Relaxed structures: amorphous Zn42Ga30Sn14W14 oxide

A learned potential made each cell by melting and quenching, and DFT then relaxed it at 0 K.

A cell of the glass, with its volume free (Ga12O61Sn6W5Zn16), relaxed in r2SCAN+rVV10:
100
Lattice="10.8446 0 0 0 10.8446 0 0 0 10.8446" pbc="T T T"
O 6.131 5.039 0.044
O 9.171 5.923 0.347
Zn 8.568 9.722 0.306
Ga 0.601 10.759 0.328
O 1.747 1.395 0.632
O 1.437 5.071 0.615
O 0.507 7.591 0.574
O 4.81 1.849 0.663
O 9.827 0.025 1.213
Sn 3.432 0.379 1.229
Sn 0.986 3.234 1.176
O 3.639 7.644 1.195
Zn 6.415 0.894 1.337
Zn 3.07 5.794 1.375
O 1.964 9.751 1.399
O 4.141 4.19 1.474
W 9.949 6.95 1.537
O 8.803 8.282 1.655
O 10.145 2.893 2.192
O 5.109 10.413 2.203
Zn 5.092 8.405 2.385
Ga 2.277 8.284 2.622
O 7.443 1.62 2.692
Sn 9.334 1.126 2.866
O 1.978 3.222 2.967
O 10.076 5.873 2.997
O 2.191 6.332 3.068
O 3.054 0.741 3.201
O 6.769 7.553 3.169
Zn 3.973 3.594 3.305
O 0.438 8.148 3.334
O 0.215 0.509 3.674
O 7.572 4.378 3.676
Zn 9.571 4.06 3.802
O 3.732 8.489 3.813
Ga 4.736 0.28 3.949
Ga 1.644 1.671 3.942
Ga 6.477 5.801 3.938
O 8.68 10.023 3.94
O 5.135 2.169 3.989
O 4.765 5.242 4.167
Ga 0.749 6.302 4.248
Sn 6.999 2.632 4.602
Zn 3.593 6.685 4.581
O 6.179 9.699 4.556
O 9.068 2.208 4.663
W 7.564 8.496 4.695
Sn 10.579 9.568 4.656
O 1.744 9.787 4.985
O 0.041 4.787 5.095
O 9.316 7.957 5.112
O 6.992 6.799 5.486
O 4.05 0.047 5.677
O 1.754 2.327 5.672
O 1.959 6.752 5.682
O 6.903 1.074 5.919
Zn 8.839 0.946 6.264
O 7.128 3.56 6.442
Ga 0.863 3.796 6.37
O 10.22 10.486 6.445
W 2.706 9.637 6.492
Zn 5.856 10.325 6.502
Zn 3.306 1.667 6.643
O 7.458 9.064 6.633
Zn 6.829 5.332 6.877
O 4.192 8.595 6.874
O 4.661 2.798 7.039
O 1.432 8.644 7.357
O 10.39 3.172 7.52
O 5.069 5.86 7.483
Ga 1.734 6.702 7.518
O 2.326 0.187 7.603
Ga 6.37 2.134 7.619
O 1.96 4.731 7.583
Zn 3.917 4.359 7.719
O 8.32 1.602 8.097
Zn 0.369 10.535 8.089
O 5.643 0.393 8.151
Ga 4.606 7.39 8.276
Sn 7.778 8.003 8.259
O 7.921 6.082 8.352
O 0.273 6.461 8.672
W 9.708 2.43 9.031
O 2.949 7.159 9.018
O 5.977 8.401 9.097
O 6.015 2.887 9.374
O 10.422 0.788 9.537
Zn 1.273 4.869 9.525
O 9.152 8.714 9.483
Ga 0.035 7.971 9.615
Ga 5.593 10.268 9.648
O 3.588 4.131 9.697
O 1.004 9.543 9.754
O 0.367 3.201 10.036
Zn 7.831 5.097 10.037
O 8.594 3.337 10.069
O 3.925 10.181 10.388
Zn 2.804 8.563 10.483
W 4.99 3.636 10.688
O 6.964 10.572 10.792

A cell of the glass, with its volume free (Ga12O63Sn5W6Zn17), relaxed in r2SCAN+rVV10:
103
Lattice="10.9089 0 0 0 10.9089 0 0 0 10.9089" pbc="T T T"
Zn 3.89 3.72 0.016
O 6.412 7.602 0.3
W 6.079 0.995 0.619
W 10.675 5.376 0.577
O 4.537 9.909 0.587
O 9.759 0.489 0.732
O 7.241 2.261 0.664
O 1.792 10.288 0.715
Zn 5.417 6.137 1.149
Zn 3.064 8.642 1.298
Ga 5.916 8.951 1.367
O 7.081 10.43 1.547
O 2.335 1.786 1.571
O 9.166 5.603 1.581
O 4.229 4.084 1.881
O 1.064 5.319 1.914
O 3.976 7.075 2.223
W 9.747 1.339 2.289
O 10.16 3.071 2.25
O 5.259 1.191 2.362
Ga 1.935 0.079 2.478
O 10.271 8.869 2.572
Zn 2.983 5.46 2.705
O 6.378 6.092 2.878
Sn 3.745 2.403 2.962
O 0.235 0.574 3.118
Ga 8.189 5.747 3.119
O 2.602 9.373 3.075
O 5.792 8.925 3.215
O 8.261 1.112 3.266
Zn 0.538 4.003 3.405
Ga 7.044 10.498 3.443
O 2.373 3.692 3.897
O 2.884 0.88 3.998
Zn 5.866 4.539 4.017
Ga 5.046 7.309 4.009
O 7.805 4.245 4.149
O 8.881 7.081 4.124
W 9.954 8.56 4.236
Zn 4.176 10.186 4.195
O 4.199 5.577 4.514
O 8.448 9.755 4.571
O 4.884 2.975 4.717
O 0.556 7.322 4.718
O 5.887 0.074 4.792
Zn 1.942 8.695 4.836
O 10.474 4.772 4.878
O 0.245 9.758 5.094
O 10.23 1.933 5.206
O 3.781 8.442 5.226
Zn 0.942 0.824 5.254
Ga 3.309 4.209 5.494
Ga 5.963 1.713 5.614
Sn 9.045 3.55 5.577
O 6.029 7.441 5.687
Zn 8.957 0.527 5.869
Ga 0.437 6.001 5.969
O 7.693 2.129 6.055
Zn 7.16 8.878 6.082
O 1.954 5.098 6.435
O 2.246 0.225 6.531
O 9.07 8.04 6.635
Ga 4.491 7.749 6.844
O 3.115 2.986 6.996
O 8.785 4.791 7.171
O 7.709 10.405 7.191
O 5.334 1.203 7.255
Ga 3.541 1.198 7.403
O 4.464 5.812 7.39
O 10.319 10.884 7.402
O 2.643 7.877 7.636
O 0.175 6.522 7.762
Ga 9.224 9.503 7.848
O 10.868 3.253 7.937
Zn 1.312 10.393 8.023
O 6.171 3.68 8.165
Sn 1.769 3.98 8.184
Sn 9.109 6.651 8.163
Zn 7.024 1.081 8.297
O 5.332 8.616 8.264
O 7.031 6.426 8.45
W 5.671 5.266 8.595
Zn 10.252 1.455 8.685
Ga 9.233 3.84 8.801
O 8.521 2.178 8.924
O 3.271 0.157 8.968
W 1.723 7.394 9.109
O 0.551 8.927 9.12
O 2.22 5.6 9.235
O 8.755 8.405 9.263
Zn 6.834 8.286 9.473
Zn 4.64 9.837 9.531
O 0.768 0.726 9.629
O 2.588 2.977 9.726
O 9.184 5.402 9.766
O 6.425 0.062 9.919
O 5.039 5.198 10.315
O 2.851 7.93 10.362
Sn 2.499 1.112 10.575
O 0.341 6.844 10.616
O 0.055 3.865 10.652
Zn 0.075 10.075 10.722
O 4.553 1.802 10.818

A cell of the glass, with its volume free (Ga12O63Sn5W6Zn17), relaxed in r2SCAN+rVV10:
103
Lattice="10.998 0 0 0 10.998 0 0 0 10.998" pbc="T T T"
Zn 5.796 1.188 0.114
O 7.719 1.8 0.064
Ga 10.506 9.98 0.131
O 3.073 4.518 0.23
O 7.556 5.298 0.408
O 8.739 10.142 0.649
W 1.671 3.412 0.708
O 4.24 8.258 0.672
Ga 7.503 3.433 0.837
Ga 3.48 6.488 0.838
O 9.947 6.994 0.874
O 4.701 10.833 0.887
Zn 1.633 0.397 0.958
Zn 0.836 7.601 1.147
Ga 4.6 3.817 1.374
O 0.707 9.522 1.439
O 9.242 3.738 1.619
O 0.852 4.777 1.571
Ga 9.215 5.63 1.865
O 0.792 2.23 2.03
O 4.6 5.536 2.119
O 3.148 3.036 2.245
O 6.276 3.347 2.276
O 2.276 6.949 2.284
Zn 8.485 10.644 2.507
Zn 4.242 10.528 2.807
O 2.41 0.288 2.893
O 7.973 1.639 2.866
Sn 9.94 2.338 2.915
O 10.163 0.376 3.166
Zn 6.12 5.278 3.187
O 7.93 5.754 3.259
Zn 0.674 10.255 3.294
Sn 1.424 5.603 3.416
O 10.464 5.959 3.364
O 5.32 0.98 3.559
O 3.996 8.871 3.816
Sn 2.385 2.071 3.879
O 7.592 9.675 3.888
W 6.576 2.151 4.021
O 1.415 3.827 4.301
O 1.121 8.92 4.533
O 9.737 3.377 4.605
O 6.125 3.809 4.682
Sn 9.167 5.521 4.853
O 2.061 6.605 5.064
O 9.091 7.605 5.083
W 2.815 8.68 5.129
O 3.694 2.184 5.348
O 0.901 1.439 5.359
W 7.754 8.736 5.408
O 7.432 1.516 5.452
O 6.472 7.45 5.585
O 2.957 10.365 5.832
Ga 0.184 3.2 5.952
O 10.62 5.292 6.233
Zn 6.165 5.237 6.311
O 8.012 5.07 6.398
O 4.307 5.038 6.457
O 6 9.884 6.474
Ga 3.426 3.445 6.61
Ga 1.351 5.783 6.556
O 3.594 7.888 6.599
Ga 1.513 0.185 6.677
O 8.548 9.536 6.817
O 1.667 3.969 6.93
Zn 8.409 1.811 7.152
Zn 5.434 8.175 7.18
O 0.85 9.618 7.449
O 10.007 2.845 7.477
Zn 9.274 4.704 7.845
Zn 3.787 6.249 7.859
Sn 5.904 0.026 8.031
O 6.645 1.829 7.967
Zn 10.036 9.848 7.961
O 1.547 1.314 8.125
O 1.88 6.54 8.142
O 5.786 6.474 8.13
O 3.9 3.063 8.375
O 9.214 0.512 8.652
Zn 5.714 3.194 8.946
O 7.199 4.473 8.964
Zn 1.478 8.386 8.966
O 4.804 8.813 9.006
Zn 10.855 1.775 9.073
O 4.276 0.368 9.162
Ga 2.98 1.692 9.169
O 10.125 5.796 9.153
Zn 0.993 5.522 9.654
O 10.484 8.749 9.679
W 6.621 5.996 9.806
O 7.692 7.473 9.814
O 6.598 10.575 9.851
O 0.726 3.543 10.145
Ga 9.506 7.206 10.103
Ga 8.28 0.288 10.232
O 2.446 9.745 10.231
O 5.013 6.04 10.545
W 4.199 9.602 10.498
O 1.928 6.956 10.636
O 0.052 0.668 10.712
O 5.484 3.085 10.895
O 2.597 1.81 10.967

A cell of the glass, with its volume free (Ga12O61Sn6W5Zn16), relaxed in r2SCAN+rVV10:
100
Lattice="10.8795 0 0 0 10.8795 0 0 0 10.8795" pbc="T T T"
Sn 9.426 8.999 0.084
O 0.518 4.825 0.158
Zn 6.948 6.288 0.196
O 0.436 10.022 0.363
Zn 2.941 8.762 0.455
Ga 9.811 5.499 0.736
O 10.037 1.66 1.097
O 4.479 1.952 1.06
O 10.053 7.291 1.08
O 2.608 6.97 1.237
Zn 7.072 10.837 1.191
Sn 8.369 2.625 1.804
O 4.535 5.222 1.775
O 3.377 9.92 1.905
Ga 4.93 3.47 1.967
Sn 0.061 0.128 2.101
O 9.372 9.619 2.053
O 9.295 4.405 2.153
O 7.334 6.384 2.158
O 6.412 9.338 2.169
Ga 3.627 0.91 2.398
O 6.718 3.579 2.49
O 7.589 1.043 2.652
O 1.788 1.077 2.831
Zn 2.997 6.045 2.81
Ga 10.034 7.976 2.836
Ga 4.736 9.347 3.017
Ga 7.045 7.949 3.128
O 0.709 9.06 3.28
O 4.069 2.803 3.439
Ga 7.206 5.068 3.411
O 0.111 6.333 3.371
O 0.472 3.429 3.696
O 4.71 0.179 3.77
O 5.287 7.742 3.794
O 10.378 0.722 3.937
O 8.648 7.843 4.092
Zn 6.419 0.86 4.286
W 10.462 4.872 4.261
O 3.13 5.345 4.549
Sn 1.214 1.732 4.685
O 8.658 4.81 4.675
O 6.031 5.105 4.889
O 2.946 8.186 4.917
W 1.423 9.046 4.971
Sn 4.39 3.714 5.152
Zn 4.435 6.684 5.221
O 7.845 1.78 5.31
Ga 9.365 0.783 5.509
O 6.559 9.851 5.507
O 1.725 10.73 5.503
O 2.606 2.684 5.776
O 0.327 5.108 5.835
O 0.284 8.15 5.966
Zn 9.078 8.308 5.953
O 10.678 1.988 6.125
O 5.323 2.148 6.057
Zn 7.385 5.395 6.337
Zn 2.155 4.663 6.431
O 9.211 10.135 6.458
O 5.059 7.647 6.756
Ga 6.995 2.24 6.885
O 4.095 4.764 6.882
W 5.623 9.325 6.913
O 8.363 6.85 7.055
Zn 3.758 1.513 7.248
O 4.3 10.458 7.187
O 7.097 3.975 7.642
Zn 0.296 2.332 7.902
O 2.039 1.023 8.145
O 7.544 1.159 8.244
O 1.566 3.849 8.157
Zn 8.618 10.278 8.297
Zn 5.131 4.276 8.44
O 6.691 9.286 8.395
O 10.87 5.981 8.619
Ga 9.229 6.827 8.669
O 4.701 2.36 8.852
O 10.553 0.356 9.023
O 9.655 8.569 9.029
O 9.897 2.939 9.188
Zn 8.212 3.87 9.252
O 2.528 6.499 9.311
W 1.363 5.131 9.447
W 1.439 0.083 9.59
O 2.372 9.456 9.564
Zn 6.185 1.342 9.658
O 5.646 5.319 10.007
O 8.632 5.624 10.103
Ga 9.344 1.466 10.153
Ga 6.064 9.027 10.236
Zn 3.465 2.452 10.35
O 2.959 4.297 10.379
O 8.442 10.715 10.485
O 4.675 7.929 10.639
O 5.673 10.73 10.697
O 2.009 1.223 10.839
O 7.718 2.547 10.754
O 7.561 8.112 10.787
Sn 3.957 6.042 10.861

A cell of the glass, with its volume free (Ga12O63Sn5W6Zn17), relaxed in r2SCAN+rVV10:
103
Lattice="10.7315 0 0 0 10.7315 0 0 0 10.7315" pbc="T T T"
Ga 3.575 2.668 0.245
Ga 0.576 7.389 0.326
O 7.753 2.635 0.518
O 6.341 0.256 0.581
O 9.85 0.659 0.708
O 7.075 7.548 0.799
Ga 8.387 6.025 0.915
O 1.126 4.852 1.059
O 9.687 7.33 1.126
Zn 2.889 5.713 1.194
Zn 8.597 8.922 1.151
O 4.026 4.122 1.299
O 2.069 7.703 1.386
Ga 5.56 6.799 1.616
O 3.686 1.362 1.692
O 9.308 4.614 1.899
O 1.135 0.034 1.998
Ga 5.473 0.916 2.058
O 6.836 5.35 2.105
Sn 7.702 3.441 2.313
O 0.447 2.361 2.622
O 4.011 6.537 2.587
W 10.017 0.722 2.699
Ga 0.285 4.352 2.743
O 8.732 9.99 2.718
Ga 2.177 1.49 2.822
O 5.898 2.61 2.839
O 8.705 1.879 3.082
Ga 4.332 3.796 3.06
O 1.422 5.853 3.296
O 6.283 7.478 3.35
W 2.535 7.585 3.406
O 5.628 10.452 3.367
O 3.529 8.993 3.738
O 2.736 3.097 3.758
O 0.993 8.436 4.063
Zn 7.292 9.884 4.055
W 7.036 6.073 4.185
O 7.688 4.151 4.298
O 10.524 0.209 4.355
O 5.188 4.747 4.384
O 8.694 6.733 4.391
O 2.435 0.627 4.576
O 0.045 4.303 4.65
Zn 4.363 10.602 4.78
Zn 6.132 2.966 5.025
O 2.948 6.725 5.02
Ga 1.214 9.967 5.073
O 7.182 0.953 5.22
Ga 1.451 5.447 5.168
O 4.474 1.943 5.263
Zn 9.195 4.159 5.636
O 6.626 9.067 5.701
W 2.743 2.445 5.781
O 6.48 6.237 5.844
Zn 4.406 5.76 5.947
O 2.737 4.264 6.071
Zn 9.593 6.914 6.065
O 1.018 1.972 6.233
O 8.994 2.508 6.52
O 0.715 6.434 6.55
O 1.542 9.5 6.833
O 4.263 10.21 6.76
W 7.529 1.274 6.929
O 4.591 7.526 6.905
O 9.171 0.106 7.098
O 6.424 2.755 7.113
O 8.671 5.393 7.063
W 5.585 8.942 7.162
O 3.263 2.033 7.5
Sn 10.351 1.715 7.725
Zn 6.939 5.94 7.801
O 9.797 7.879 7.789
O 6.641 10.723 7.874
Zn 2.693 0.059 7.961
O 5.116 5.134 7.959
Sn 1.07 7.879 7.974
O 7.038 7.931 8.118
Zn 4.797 3.178 8.201
Zn 8.756 9.37 8.288
Zn 9.583 5.941 8.645
O 0.855 0.629 8.734
O 10.402 3.508 8.799
O 2.793 7.378 8.788
O 8.414 1.719 8.924
Ga 3.923 5.948 9.111
O 5.056 9.206 9.149
O 3.001 4.372 9.494
Zn 8.388 3.521 9.638
O 0.527 6.162 9.565
Zn 5.03 0.302 9.784
O 4.883 2.183 9.813
O 8.135 5.395 9.888
O 0.706 8.911 9.944
Sn 1.103 4.104 9.984
Zn 6.658 8.525 9.966
O 2.988 10.434 10.025
O 8.279 9.724 10.113
Zn 3.423 8.539 10.265
Ga 8.034 0.839 10.6
Sn 1.101 0.189 10.663
O 1.747 2.269 10.718
O 4.459 6.781 10.726

A cell of the glass, with its volume free (Ga12O62Sn6W5Zn17), relaxed in r2SCAN+rVV10:
102
Lattice="10.726 0 0 0 10.726 0 0 0 10.726" pbc="T T T"
O 4.208 5.519 0.004
Zn 1.418 10.288 0.122
O 1.926 3.404 0.224
Ga 9.531 1.194 0.416
Sn 6.112 5.458 0.498
O 8.247 5.186 0.726
Zn 2.316 5.957 0.675
O 0.135 6.403 0.663
O 8.43 2.679 0.894
Ga 7.724 9.851 0.936
O 8.711 8.174 1.191
O 0.627 1.267 1.28
O 3.309 7.369 1.719
O 0.817 9.204 1.653
Ga 6.817 2.669 1.833
O 6.316 9.056 1.82
O 5.639 4.04 1.942
W 1.487 2.9 1.955
O 3.781 9.98 2.047
O 8.964 0.119 2.072
O 2.277 4.687 2.269
O 5.944 6.651 2.251
Sn 10.655 7.431 2.329
O 6.158 1.067 2.431
Zn 9.025 4.337 2.407
W 4.565 8.419 2.369
Ga 7.57 7.546 2.591
O 0.001 3.458 2.755
Ga 10.614 10.295 2.826
Zn 4.334 0.92 2.905
O 2.761 2.055 2.874
O 8.979 6.255 3.059
O 7.902 3.006 3.391
Zn 5.444 5.032 3.535
Zn 7.732 0.962 3.588
O 1.122 6.713 3.85
O 10.243 8.71 3.864
Ga 2.331 5.321 4.01
O 0.511 0.684 4.128
O 4.539 8.293 4.135
O 7.48 8.106 4.335
O 3.999 5.585 4.631
O 3.972 0.313 4.824
Zn 8.066 6.295 4.926
O 8.576 0.114 5.07
O 6.604 5.068 5.147
O 1.531 4.154 5.169
Zn 2.076 0.257 5.278
Zn 7.595 3.443 5.299
O 6.576 1.74 5.475
Sn 0.527 7.812 5.49
O 2.16 9.044 5.5
Sn 10.125 1.228 5.698
O 9.466 3.085 5.706
Ga 4.056 9.009 5.848
O 9.663 5.977 5.968
Sn 7.733 9.185 6.001
O 5.827 9.912 6.046
O 4.163 2.599 6.11
Ga 10.693 4.444 6.067
W 5.105 1.081 6.203
Zn 5.067 6.008 6.17
O 1.291 1.58 6.491
O 9.758 8.765 6.507
Zn 2.449 3.248 6.642
O 1.233 6.617 6.928
O 7.2 7.395 6.907
O 4.228 7.71 7.193
O 3.662 10.527 7.341
O 9.979 0.69 7.657
O 0.709 3.791 7.734
Zn 8.751 6.577 7.651
O 8.066 9.881 7.908
O 5.534 1.222 8.05
O 5.292 5.369 7.958
Zn 2.397 7.793 8.036
O 7.71 2.821 8.073
O 0.952 9.172 8.102
Zn 5.788 3.422 8.289
Ga 0.505 1.957 8.371
W 9.973 9.539 8.436
O 3.546 3.47 8.519
Zn 5.982 7.541 8.453
Zn 7.51 0.912 8.558
Zn 0.594 5.544 8.625
Ga 3.768 5.276 8.988
O 9.381 5.365 9.058
O 9.456 7.901 9.124
W 4.15 10.467 9.142
O 1.875 1.079 9.291
O 2.214 6.242 9.347
O 5.55 9.419 9.264
O 10.056 2.437 9.761
Sn 8.436 3.678 9.79
Ga 3.012 2.392 9.888
O 2.923 9.369 9.861
O 6.952 6.886 10.026
O 6.411 3.777 10.12
O 10.258 10.344 10.069
O 7.81 0.418 10.428
O 4.287 1.117 10.381
Ga 8.955 6.721 10.557
